Relaxed structures from a DFT study of HCl adsorbed on Al-terminated Al3Ti(110)

They can include metastable forms and reference structures, such as a clean host or a free molecule. Learned potentials proposed many of the starting structures, and made any amorphous part.

A slab (Al66ClHTi18), relaxed in rev-vdW-DF2 with the first 48 atoms held:
86
Lattice="10.842 0 0 -2.7105 12.9145 0 0 0 25" pbc="T T F"
Al 1.355 2.152 6
Al 4.066 2.152 6
Al 6.776 2.152 6
Al 9.487 2.152 6
Al -1.355 6.457 6
Al 1.355 6.457 6
Al 4.066 6.457 6
Al 6.776 6.457 6
Al -1.355 10.762 6
Al 1.355 10.762 6
Al 4.066 10.762 6
Al 6.776 10.762 6
Al 0 0 7.355
Ti 2.711 0 7.355
Al 5.421 0 7.355
Ti 8.132 0 7.355
Ti 0 4.305 7.355
Al 2.71 4.305 7.355
Ti 5.421 4.305 7.355
Al 8.132 4.305 7.355
Al 0 8.61 7.355
Ti 2.711 8.61 7.355
Al 5.421 8.61 7.355
Ti 8.131 8.61 7.355
Al 1.355 2.152 8.71
Al 4.066 2.152 8.71
Al 6.776 2.152 8.71
Al 9.487 2.152 8.71
Al -1.355 6.457 8.71
Al 1.355 6.457 8.71
Al 4.066 6.457 8.71
Al 6.776 6.457 8.71
Al -1.355 10.762 8.71
Al 1.355 10.762 8.71
Al 4.066 10.762 8.71
Al 6.776 10.762 8.71
Ti 0 0 10.066
Al 2.711 0 10.066
Ti 5.421 0 10.066
Al 8.132 0 10.066
Al 0 4.305 10.066
Ti 2.71 4.305 10.066
Al 5.421 4.305 10.066
Ti 8.132 4.305 10.066
Ti 0 8.61 10.066
Al 2.711 8.61 10.066
Ti 5.421 8.61 10.066
Al 8.131 8.61 10.066
Al 1.355 2.152 11.403
Al 4.066 2.152 11.409
Al 6.776 2.152 11.408
Al 9.487 2.152 11.406
Al -1.354 6.457 11.407
Al 1.355 6.457 11.405
Al 4.066 6.457 11.408
Al 6.777 6.457 11.409
Al -1.355 10.762 11.408
Al 1.355 10.762 11.408
Al 4.066 10.762 11.408
Al 6.776 10.762 11.408
Ti 2.71 0 12.782
Ti 8.131 0 12.782
Ti 0.001 4.305 12.78
Ti 5.421 4.304 12.783
Ti 2.71 8.609 12.782
Ti 8.132 8.609 12.783
Al 5.421 0 12.964
Al 2.711 4.304 12.964
Al 8.131 4.304 12.963
Al 0 8.609 12.963
Al 5.421 8.609 12.963
Al -2.711 12.913 12.966
Al 1.357 2.15 14.055
Al 4.066 2.153 14.064
Al 6.776 2.153 14.062
Al 9.486 2.153 14.057
Al 1.359 6.462 14.053
Al 4.067 6.456 14.063
Al 6.776 6.456 14.064
Al 9.486 6.455 14.058
Al -1.355 10.761 14.063
Al 1.355 10.762 14.061
Al 4.066 10.761 14.062
Al 6.777 10.761 14.061
H 0.305 4.485 15.939
Cl 0.521 4.26 17.218

A slab (Al66ClHTi18), relaxed in rev-vdW-DF2 with the first 48 atoms held:
86
Lattice="10.842 0 0 -2.7105 12.9145 0 0 0 25" pbc="T T F"
Al 1.355 2.152 6
Al 4.066 2.152 6
Al 6.776 2.152 6
Al 9.487 2.152 6
Al -1.355 6.457 6
Al 1.355 6.457 6
Al 4.066 6.457 6
Al 6.776 6.457 6
Al -1.355 10.762 6
Al 1.355 10.762 6
Al 4.066 10.762 6
Al 6.776 10.762 6
Al 0 0 7.355
Ti 2.711 0 7.355
Al 5.421 0 7.355
Ti 8.132 0 7.355
Ti 0 4.305 7.355
Al 2.71 4.305 7.355
Ti 5.421 4.305 7.355
Al 8.132 4.305 7.355
Al 0 8.61 7.355
Ti 2.711 8.61 7.355
Al 5.421 8.61 7.355
Ti 8.131 8.61 7.355
Al 1.355 2.152 8.71
Al 4.066 2.152 8.71
Al 6.776 2.152 8.71
Al 9.487 2.152 8.71
Al -1.355 6.457 8.71
Al 1.355 6.457 8.71
Al 4.066 6.457 8.71
Al 6.776 6.457 8.71
Al -1.355 10.762 8.71
Al 1.355 10.762 8.71
Al 4.066 10.762 8.71
Al 6.776 10.762 8.71
Ti 0 0 10.066
Al 2.711 0 10.066
Ti 5.421 0 10.066
Al 8.132 0 10.066
Al 0 4.305 10.066
Ti 2.71 4.305 10.066
Al 5.421 4.305 10.066
Ti 8.132 4.305 10.066
Ti 0 8.61 10.066
Al 2.711 8.61 10.066
Ti 5.421 8.61 10.066
Al 8.131 8.61 10.066
Al 1.355 2.152 11.408
Al 4.066 2.152 11.408
Al 6.776 2.152 11.408
Al 9.487 2.152 11.408
Al -1.355 6.457 11.408
Al 1.356 6.457 11.405
Al 4.065 6.457 11.406
Al 6.776 6.457 11.409
Al -1.355 10.763 11.409
Al 1.355 10.763 11.404
Al 4.066 10.763 11.405
Al 6.776 10.762 11.408
Ti 2.711 0 12.782
Ti 8.132 0 12.782
Ti 0 4.306 12.782
Ti 5.421 4.306 12.783
Ti 2.71 8.609 12.78
Ti 8.132 8.61 12.782
Al 0 0 12.964
Al 5.421 0.002 12.966
Al 2.711 4.305 12.963
Al 8.131 4.306 12.963
Al -0.001 8.611 12.964
Al 5.421 8.611 12.963
Al 1.356 2.153 14.061
Al 4.066 2.154 14.063
Al 6.776 2.154 14.061
Al 9.487 2.153 14.062
Al -1.357 6.459 14.063
Al 1.351 6.453 14.054
Al 4.067 6.458 14.057
Al 6.777 6.459 14.064
Al -1.355 10.762 14.064
Al 1.354 10.764 14.056
Al 4.067 10.762 14.057
Al 6.776 10.762 14.063
H 2.526 8.348 15.949
Cl 2.394 8.628 17.228

A slab (Al66ClHTi18), relaxed in rev-vdW-DF2 with the first 48 atoms held:
86
Lattice="10.842 0 0 -2.7105 12.9145 0 0 0 25" pbc="T T F"
Al 1.355 2.152 6
Al 4.066 2.152 6
Al 6.776 2.152 6
Al 9.487 2.152 6
Al -1.355 6.457 6
Al 1.355 6.457 6
Al 4.066 6.457 6
Al 6.776 6.457 6
Al -1.355 10.762 6
Al 1.355 10.762 6
Al 4.066 10.762 6
Al 6.776 10.762 6
Al 0 0 7.355
Ti 2.711 0 7.355
Al 5.421 0 7.355
Ti 8.132 0 7.355
Ti 0 4.305 7.355
Al 2.71 4.305 7.355
Ti 5.421 4.305 7.355
Al 8.132 4.305 7.355
Al 0 8.61 7.355
Ti 2.711 8.61 7.355
Al 5.421 8.61 7.355
Ti 8.131 8.61 7.355
Al 1.355 2.152 8.71
Al 4.066 2.152 8.71
Al 6.776 2.152 8.71
Al 9.487 2.152 8.71
Al -1.355 6.457 8.71
Al 1.355 6.457 8.71
Al 4.066 6.457 8.71
Al 6.776 6.457 8.71
Al -1.355 10.762 8.71
Al 1.355 10.762 8.71
Al 4.066 10.762 8.71
Al 6.776 10.762 8.71
Ti 0 0 10.066
Al 2.711 0 10.066
Ti 5.421 0 10.066
Al 8.132 0 10.066
Al 0 4.305 10.066
Ti 2.71 4.305 10.066
Al 5.421 4.305 10.066
Ti 8.132 4.305 10.066
Ti 0 8.61 10.066
Al 2.711 8.61 10.066
Ti 5.421 8.61 10.066
Al 8.131 8.61 10.066
Al 1.355 2.152 11.408
Al 4.066 2.153 11.404
Al 6.775 2.152 11.407
Al 9.486 2.152 11.408
Al -1.355 6.458 11.408
Al 1.355 6.458 11.409
Al 4.066 6.458 11.403
Al 6.776 6.458 11.406
Al -1.355 10.762 11.408
Al 1.355 10.762 11.407
Al 4.066 10.762 11.408
Al 6.777 10.762 11.408
Ti 2.711 0.001 12.782
Ti 8.131 0.001 12.783
Ti 0 4.305 12.782
Ti 5.42 4.305 12.781
Ti 2.711 8.61 12.782
Ti 8.132 8.61 12.782
Al 0 0.001 12.963
Al 5.422 0 12.963
Al 2.71 4.306 12.965
Al 8.132 4.306 12.963
Al 0 8.61 12.964
Al 5.421 8.611 12.965
Al 4.062 2.147 14.053
Al 1.354 2.154 14.063
Al 6.777 2.155 14.058
Al 9.487 2.154 14.063
Al -1.355 6.457 14.062
Al 1.355 6.457 14.064
Al 4.064 6.461 14.055
Al 6.777 6.457 14.058
Al -1.355 10.763 14.062
Al 1.356 10.762 14.061
Al 4.066 10.763 14.063
Al 6.776 10.764 14.061
H 5.031 4.118 15.944
Cl 4.78 4.341 17.216

A slab (Al66ClHTi18), relaxed in rev-vdW-DF2 with the first 48 atoms held:
86
Lattice="10.842 0 0 -2.7105 12.9145 0 0 0 25" pbc="T T F"
Al 1.355 2.152 6
Al 4.066 2.152 6
Al 6.776 2.152 6
Al 9.487 2.152 6
Al -1.355 6.457 6
Al 1.355 6.457 6
Al 4.066 6.457 6
Al 6.776 6.457 6
Al -1.355 10.762 6
Al 1.355 10.762 6
Al 4.066 10.762 6
Al 6.776 10.762 6
Al 0 0 7.355
Ti 2.711 0 7.355
Al 5.421 0 7.355
Ti 8.132 0 7.355
Ti 0 4.305 7.355
Al 2.71 4.305 7.355
Ti 5.421 4.305 7.355
Al 8.132 4.305 7.355
Al 0 8.61 7.355
Ti 2.711 8.61 7.355
Al 5.421 8.61 7.355
Ti 8.131 8.61 7.355
Al 1.355 2.152 8.71
Al 4.066 2.152 8.71
Al 6.776 2.152 8.71
Al 9.487 2.152 8.71
Al -1.355 6.457 8.71
Al 1.355 6.457 8.71
Al 4.066 6.457 8.71
Al 6.776 6.457 8.71
Al -1.355 10.762 8.71
Al 1.355 10.762 8.71
Al 4.066 10.762 8.71
Al 6.776 10.762 8.71
Ti 0 0 10.066
Al 2.711 0 10.066
Ti 5.421 0 10.066
Al 8.132 0 10.066
Al 0 4.305 10.066
Ti 2.71 4.305 10.066
Al 5.421 4.305 10.066
Ti 8.132 4.305 10.066
Ti 0 8.61 10.066
Al 2.711 8.61 10.066
Ti 5.421 8.61 10.066
Al 8.131 8.61 10.066
Al 1.355 2.152 11.408
Al 4.066 2.152 11.406
Al 6.776 2.152 11.405
Al 9.487 2.152 11.409
Al -1.355 6.458 11.408
Al 1.355 6.458 11.409
Al 4.066 6.457 11.405
Al 6.777 6.457 11.405
Al -1.355 10.762 11.408
Al 1.355 10.762 11.408
Al 4.066 10.762 11.408
Al 6.776 10.762 11.408
Ti 2.711 0.001 12.782
Ti 8.131 0.001 12.782
Ti 0 4.305 12.783
Ti 5.421 4.304 12.78
Ti 2.71 8.61 12.782
Ti 8.131 8.61 12.782
Al 0 0.001 12.963
Al 5.421 0.001 12.963
Al 2.71 4.305 12.964
Al 8.132 4.306 12.964
Al 0 8.609 12.964
Al 5.421 8.611 12.966
Al 1.354 2.154 14.063
Al 4.063 2.151 14.056
Al 6.779 2.152 14.055
Al 9.487 2.154 14.064
Al -1.355 6.457 14.063
Al 1.355 6.457 14.064
Al 4.064 6.458 14.056
Al 6.778 6.458 14.057
Al -1.355 10.763 14.062
Al 1.355 10.762 14.061
Al 4.065 10.763 14.062
Al 6.776 10.763 14.061
H 5.424 4.131 15.953
Cl 5.423 4.307 17.256

A slab (Al66ClHTi18), relaxed in rev-vdW-DF2 with the first 48 atoms held:
86
Lattice="10.842 0 0 -2.7105 12.9145 0 0 0 25" pbc="T T F"
Al 1.355 2.152 6
Al 4.066 2.152 6
Al 6.776 2.152 6
Al 9.487 2.152 6
Al -1.355 6.457 6
Al 1.355 6.457 6
Al 4.066 6.457 6
Al 6.776 6.457 6
Al -1.355 10.762 6
Al 1.355 10.762 6
Al 4.066 10.762 6
Al 6.776 10.762 6
Al 0 0 7.355
Ti 2.711 0 7.355
Al 5.421 0 7.355
Ti 8.132 0 7.355
Ti 0 4.305 7.355
Al 2.71 4.305 7.355
Ti 5.421 4.305 7.355
Al 8.132 4.305 7.355
Al 0 8.61 7.355
Ti 2.711 8.61 7.355
Al 5.421 8.61 7.355
Ti 8.131 8.61 7.355
Al 1.355 2.152 8.71
Al 4.066 2.152 8.71
Al 6.776 2.152 8.71
Al 9.487 2.152 8.71
Al -1.355 6.457 8.71
Al 1.355 6.457 8.71
Al 4.066 6.457 8.71
Al 6.776 6.457 8.71
Al -1.355 10.762 8.71
Al 1.355 10.762 8.71
Al 4.066 10.762 8.71
Al 6.776 10.762 8.71
Ti 0 0 10.066
Al 2.711 0 10.066
Ti 5.421 0 10.066
Al 8.132 0 10.066
Al 0 4.305 10.066
Ti 2.71 4.305 10.066
Al 5.421 4.305 10.066
Ti 8.132 4.305 10.066
Ti 0 8.61 10.066
Al 2.711 8.61 10.066
Ti 5.421 8.61 10.066
Al 8.131 8.61 10.066
Al 1.356 2.152 11.404
Al 4.065 2.152 11.407
Al 6.776 2.153 11.408
Al 9.487 2.153 11.409
Al -1.355 6.457 11.408
Al 1.355 6.457 11.408
Al 4.066 6.457 11.408
Al 6.776 6.457 11.408
Al -1.356 10.762 11.404
Al 1.355 10.762 11.405
Al 4.066 10.762 11.408
Al 6.776 10.762 11.409
Ti 2.71 0.001 12.78
Ti 8.131 0 12.783
Ti 0 4.304 12.782
Ti 5.421 4.304 12.783
Ti 2.711 8.61 12.782
Ti 8.131 8.61 12.782
Al -0.001 -0.001 12.964
Al 5.421 -0.001 12.963
Al 2.711 4.304 12.963
Al 8.131 4.304 12.963
Al 0 8.608 12.966
Al 5.421 8.61 12.964
Al 1.351 2.156 14.052
Al 4.067 2.151 14.059
Al 6.776 2.151 14.063
Al 9.485 2.151 14.064
Al -1.355 6.456 14.061
Al 1.355 6.456 14.062
Al 4.065 6.457 14.061
Al 6.776 6.457 14.062
Al -1.357 10.76 14.057
Al 1.356 10.762 14.056
Al 4.066 10.762 14.063
Al 6.776 10.763 14.063
H 2.477 0.233 15.945
Cl -0.4 12.891 17.225
